Relaxed structures: amorphous Si47Zr24Al23Ti6 oxide

A learned potential made each cell by melting and quenching, and DFT then relaxed it at 0 K.

A cell of the glass, with its volume free (Al8O64Si16Ti2Zr8), relaxed in r2SCAN+rVV10:
98
Lattice="10.8708 0 0 0 10.8708 0 0 0 10.8708" pbc="T T T"
O 2.343 8.866 0.321
O 3.594 5.084 0.396
Si 8.796 9.447 0.46
O 4.696 1.623 0.593
Zr 8.812 1.915 0.578
O 4.761 7.586 0.748
O 10.293 8.953 0.703
O 0.466 4.813 0.832
Al 7.704 6.66 0.823
O 10.784 1.825 0.889
O 6.44 5.506 0.945
O 8.437 0.02 1.045
O 7.659 8.421 1.189
Al 9.689 4.635 1.253
Si 3.486 8.4 1.309
O 2.144 2.813 1.831
Zr 4.794 5.854 1.887
O 9.021 6.142 1.96
Si 0.935 1.704 2.14
Si 5.063 2.075 2.067
O 1.622 0.293 2.242
O 6.676 1.777 2.209
O 2.87 7.09 2.226
O 9.157 3.361 2.351
O 4.638 3.622 2.409
O 3.935 9.507 2.363
O 0.348 7.086 2.971
Al 7.262 8.694 2.976
Al 3.035 10.729 3.144
O 4.163 1.302 3.228
Al 3.025 3.518 3.221
O 6.227 7.275 3.216
Si 1.814 6.549 3.312
Si 9.65 6.934 3.333
O 2.02 4.95 3.53
O 6.789 10.255 3.468
Si 7.18 0.914 3.571
O 0.277 2.247 3.559
O 8.835 8.264 3.572
O 8.771 1.195 3.693
Si 9.568 2.607 3.746
O 4.52 5.648 4.102
O 9.59 5.95 4.618
Si 5.88 6.396 4.578
O 7.052 5.273 4.72
O 2.398 10.321 4.708
O 6.424 1.719 4.753
O 2.22 7.049 4.805
O 3.347 3.206 4.927
O 9.095 3.491 4.993
Ti 4.771 2.012 5.408
Si 8.513 4.974 5.373
O 5.656 7.375 5.823
Zr 2.726 5.071 5.88
Al 1.673 8.106 6.078
O 4.311 0.456 6.154
Si 2.85 10.611 6.218
O 0.213 8.923 6.323
O 1.367 3.973 6.792
O 3.054 9.039 6.784
O 5.221 2.96 6.865
O 8.367 5.153 6.948
O 1.85 0.56 7.138
O 1.685 6.669 7.12
O 9.019 0.006 7.339
O 10.301 2.242 7.324
O 4.072 5.444 7.259
O 7.699 2.38 7.505
Zr 4.753 7.893 7.515
O 8.57 7.921 7.574
Si 8.996 1.491 7.921
Si 0.38 3.406 7.943
Zr 10.05 9.3 7.889
Si 6.233 2.702 8.089
O 6.04 9.171 8.168
O 10.317 4.502 8.675
Si 1.844 6.787 8.74
Al 1.608 0.812 8.835
O 5.974 6.696 8.775
Ti 7.377 8.101 8.834
Zr 8.385 4.944 8.934
O 5.691 1.51 9.049
O 6.377 4.094 8.953
O 3.397 7.262 9.026
O 1.188 2.572 9.157
O 0.664 7.783 9.245
O 1.983 5.268 9.275
Zr 4.491 5.279 9.295
O 0.495 10.382 9.328
O 8.96 1.541 9.547
O 3.136 0.686 9.636
O 3.823 3.257 9.568
O 8.492 9.349 9.73
Si 4.308 1.725 9.893
O 8.277 6.645 10.033
Al 0.801 9.07 10.522
Zr 1.911 3.936 10.775
O 8.694 3.982 10.817

A cell of the glass, with its volume free (Al8O66Si17Ti2Zr8), relaxed in r2SCAN+rVV10:
101
Lattice="10.9138 0 0 0 10.9138 0 0 0 10.9138" pbc="T T T"
Zr 2.895 5.727 0.054
O 7.109 6.994 0.214
O 2.736 3.796 0.32
O 5.011 5.419 0.378
O 4.713 2.107 0.645
Si 3.089 2.288 0.641
Si 8.605 7.465 0.609
O 4.581 9.346 0.577
O 2.348 7.76 0.919
O 9.015 1.658 1.121
O 6.723 10.808 1.058
O 9.377 6.183 1.17
Si 10.761 5.381 1.314
Zr 6.678 2.068 1.709
O 10.359 3.854 1.672
O 8.533 8.66 1.654
O 2.341 1.739 1.915
O 3.274 5.771 2.114
Si 9.663 2.574 2.392
O 6.082 3.819 2.406
Al 7.588 9.881 2.357
Al 4.943 5.204 2.48
O 0.714 6.133 2.482
Al 2.35 7.221 2.591
O 5.927 6.656 2.821
O 10.883 1.718 3.012
O 8.224 2.8 3.08
O 5.863 1.254 3.3
Si 1.559 1.893 3.328
O 6.161 9.38 3.304
O 3.786 8.112 3.379
O 8.449 10.817 3.532
Si 5.403 7.949 3.555
O 1.457 7.969 3.943
O 2.176 0.619 4.142
O 1.898 3.244 4.111
O 4.5 4.492 4.084
O 10.455 4.69 4.512
Ti 0.391 6.343 4.457
Zr 6.257 3.169 4.613
Al 6.016 10.882 4.631
Al 3.281 3.735 5.054
O 4.167 2.179 5.249
O 5.402 7.828 5.215
O 4.331 10.454 5.22
Si 3.303 0.806 5.315
O 9.586 2.172 5.259
Zr 8.825 0.377 5.387
Zr 2.965 8.198 5.383
O 6.923 1.355 5.499
Si 9.632 3.741 5.541
O 8.058 4.271 5.497
O 1.943 6.188 5.473
O 10.164 7.244 5.49
O 7.123 9.763 5.714
O 5.647 4.263 6.248
O 10.641 10.789 6.168
Si 6.526 8.387 6.337
O 2.361 0.872 6.644
O 7.585 7.141 6.572
O 1.82 9.271 6.559
O 2.823 4.152 6.745
Si 1.14 10.718 6.913
O 10.306 3.875 7.004
Zr 7.09 5.094 7.149
O 3.545 7.102 7.087
Al 2.291 5.877 7.221
Zr 9.688 7.274 7.385
O 5.664 8.603 7.66
O 8.998 9.136 7.729
O 0.649 6.234 7.911
O 7.47 3.353 8.089
Si 2.966 3.655 8.334
O 8.989 5.684 8.346
Al 4.699 7.37 8.38
O 0.903 0.04 8.51
O 4.305 2.876 8.7
O 1.446 3.249 8.743
Zr 10.78 4.517 8.777
O 3.024 5.24 8.886
O 5.901 6.084 8.871
Ti 8.567 9.491 9.409
O 5.192 0.145 9.628
Si 7.781 3.257 9.622
O 8.973 0.316 9.73
Al 5.123 1.836 9.804
O 9.426 2.909 9.832
O 3.663 7.652 9.775
Si 1.539 0.346 9.946
O 6.889 9.201 9.952
O 2.754 1.364 10.234
O 9.396 8.047 10.177
O 6.849 2.144 10.323
Si 6.34 5.773 10.45
O 7.452 4.587 10.464
O 2.101 9.837 10.45
Si 9.72 1.428 10.583
O 0.33 1.021 10.817
O 0.66 5.422 10.801
Si 5.827 10.131 10.756
Si 3.196 8.76 10.881

A cell of the glass, with its volume free (Al8O64Si16Ti2Zr8), relaxed in r2SCAN+rVV10:
98
Lattice="10.9756 0 0 0 10.9756 0 0 0 10.9756" pbc="T T T"
O 6.512 9.032 0.008
O 2.625 2.88 0.453
O 6.179 3.171 0.524
O 0.268 2.559 0.618
Al 9.89 3.854 0.905
O 10.284 10.058 0.917
O 7.543 6.826 1.028
O 8.809 2.298 1.053
Si 3.595 10.245 1.076
O 4.059 0.83 1.15
O 2.302 7.398 1.223
O 6.608 0.474 1.441
Si 6.412 9.876 1.362
Si 7.391 2.992 1.562
Zr 10.196 0.889 1.722
O 8.231 4.444 1.7
O 2.178 10.046 1.738
O 10.225 7.319 1.957
O 4.869 9.63 2.014
Zr 0.694 8.675 2.11
Zr 1.772 3.273 2.311
O 10.934 4.403 2.314
O 3.007 5.026 2.347
Si 7.46 5.81 2.295
O 7.409 9.137 2.439
O 5.983 5.31 2.605
Al 2.759 6.674 2.744
O 4.184 2.875 2.775
O 0.746 1.403 2.903
O 6.901 2.532 3.025
Zr 5.362 1.308 3.105
O 8.949 0.359 3.174
Al 4.51 4.569 3.209
O 4.143 7.452 3.321
Zr 10.463 6.083 3.453
O 1.274 7.131 3.527
O 8.388 6.227 3.565
Si 7.952 10.165 3.637
O 0.239 9.727 3.817
Zr 5.3 8.655 4.186
O 6.47 10.618 4.164
O 1.94 3.526 4.253
Ti 1.075 0.463 4.595
O 2.817 0.537 4.555
O 8.676 9.152 4.664
O 4.353 5.205 4.844
O 5.133 1.714 5.185
O 6.361 7.014 5.16
O 10.347 7.2 5.308
O 4.155 9.542 5.349
Al 10.398 9.079 5.384
O 10.916 4.64 5.46
O 0.38 1.914 5.579
Si 1.028 3.41 5.562
Si 5.619 5.588 5.742
O 6.457 4.16 5.769
Ti 8.207 7.46 5.9
Al 4.016 0.254 5.979
O 0.469 10.336 6.158
Si 5.817 2.75 6.296
O 8.567 5.915 6.589
Al 10.331 5.856 6.579
O 1.945 3.602 6.894
O 9.439 8.666 6.893
O 2.722 1.081 7.128
O 6.875 1.966 7.233
O 4.523 3.153 7.2
O 5.163 0.003 7.261
O 5.378 6.102 7.283
O 7.2 8.14 7.455
Si 3.05 2.638 7.576
Si 6.334 0.657 8.11
Zr 1.037 10.838 8.081
O 10.919 5.819 8.18
Si 5.947 7.341 8.154
Al 8.57 9.322 8.254
O 2.364 9.471 8.32
O 4.848 8.479 8.413
O 7.58 10.701 8.472
O 10.256 10.055 8.894
O 3.054 2.688 9.208
O 0.646 3.459 9.24
Si 3.511 8.786 9.221
O 5.614 1.231 9.483
Si 0.08 4.955 9.519
O 6.524 6.802 9.58
O 2.972 7.323 9.665
O 1.273 0.946 9.767
O 8.698 8.307 9.919
Si 1.494 2.491 10.244
Al 10.21 9.154 10.383
O 9.753 4.811 10.45
O 1.234 5.588 10.514
O 3.754 9.707 10.542
O 0.631 8.207 10.641
Zr 4.589 2.242 10.74
Si 1.78 7.073 10.705
Si 7.351 7.665 10.663

A cell of the glass, with its volume free (Al8O66Si16Ti2Zr9), relaxed in r2SCAN+rVV10:
101
Lattice="10.9028 0 0 0 10.9028 0 0 0 10.9028" pbc="T T T"
O 8.328 4.578 0.149
Si 3.147 9.217 0.137
O 4.813 9.601 0.094
Al 7.203 3.082 0.219
O 3.658 7.576 0.338
Si 5.415 0.183 0.362
Zr 9.001 10.708 0.354
O 3.313 2.703 0.514
O 8.573 1.928 0.907
O 1.693 5.739 0.973
O 6.837 10.891 1.049
Zr 5.581 7.256 1.12
O 2.673 9.587 1.649
O 6.316 3.228 1.749
O 4.637 0.797 1.787
O 0.925 3.472 1.949
O 8.865 7.423 1.938
Si 3.661 2.176 1.954
Zr 8.751 5.48 1.953
O 6.784 5.79 2.243
Si 1.176 5.058 2.304
O 4.422 5.949 2.281
O 8.747 10.057 2.387
Si 8.878 1.994 2.506
O 2.265 1.351 2.609
O 10.403 1.394 2.741
O 6.601 8.678 2.654
O 10.643 5.624 2.81
Si 0.867 2.232 2.95
Ti 5.597 4.419 2.878
Si 8.286 8.584 2.874
O 8.901 3.548 2.959
O 4.08 3.213 3.079
Al 2.824 10.547 3.054
Zr 6.407 10.818 3.197
O 7.681 1.396 3.39
O 2.09 5.192 3.628
Al 3.468 6.245 3.744
O 4.274 10.866 4.131
O 1.631 10.099 4.249
O 8.591 5.612 4.272
O 0.503 7.73 4.254
O 3.13 7.872 4.254
O 8.761 8.283 4.407
O 1.014 2.745 4.469
O 6.463 3.887 4.564
Al 8.201 3.922 4.563
Ti 10.168 6.462 4.682
Si 1.773 8.544 4.769
O 4.519 5.433 4.854
O 6.955 10.45 5.073
Si 1.239 3.823 5.636
Si 4.084 0.596 5.691
O 4.816 2.025 5.704
O 0.332 5.167 5.721
O 9.038 3.057 5.759
Zr 4.911 3.96 6.014
O 10.339 10.518 6.015
O 2.56 0.816 6.123
Al 1.164 10.693 6.243
Zr 9.145 9.035 6.305
O 2.676 3.886 6.428
O 9.827 7.061 6.395
O 1.685 8.936 6.376
O 4.91 10.496 6.7
Si 6.546 10.563 6.651
O 0.503 2.999 6.967
Si 9.74 3.034 7.183
O 6.978 1.08 7.339
O 7.44 9.376 7.297
O 5.784 4.67 7.831
O 9.445 1.707 8.028
O 9.309 4.394 7.994
Zr 10.729 5.99 7.994
O 1.577 7.003 8.03
O 1.203 10.552 8.147
Al 1.988 3.369 8.158
Al 1.292 8.734 8.17
O 10.336 8.644 8.309
Si 7.936 1.423 8.603
O 3.795 3.126 8.701
O 8.683 6.783 8.81
O 1.199 4.717 8.928
Si 4.755 4.398 9.144
O 1.759 1.932 9.203
Zr 7.497 5.206 9.304
O 3.804 5.639 9.344
O 7.522 2.786 9.372
O 8.006 0.197 9.609
Si 1.253 0.415 9.587
Si 9.629 7.88 9.601
Al 3.493 1.777 9.948
O 2.053 8.657 9.865
O 10.789 6.804 10.035
O 5.176 1.21 10.085
Zr 2.148 6.459 10.083
O 2.724 0.056 10.327
O 5.801 4.165 10.334
O 10.888 0.225 10.541
O 6.543 6.665 10.452
O 8.987 8.814 10.679
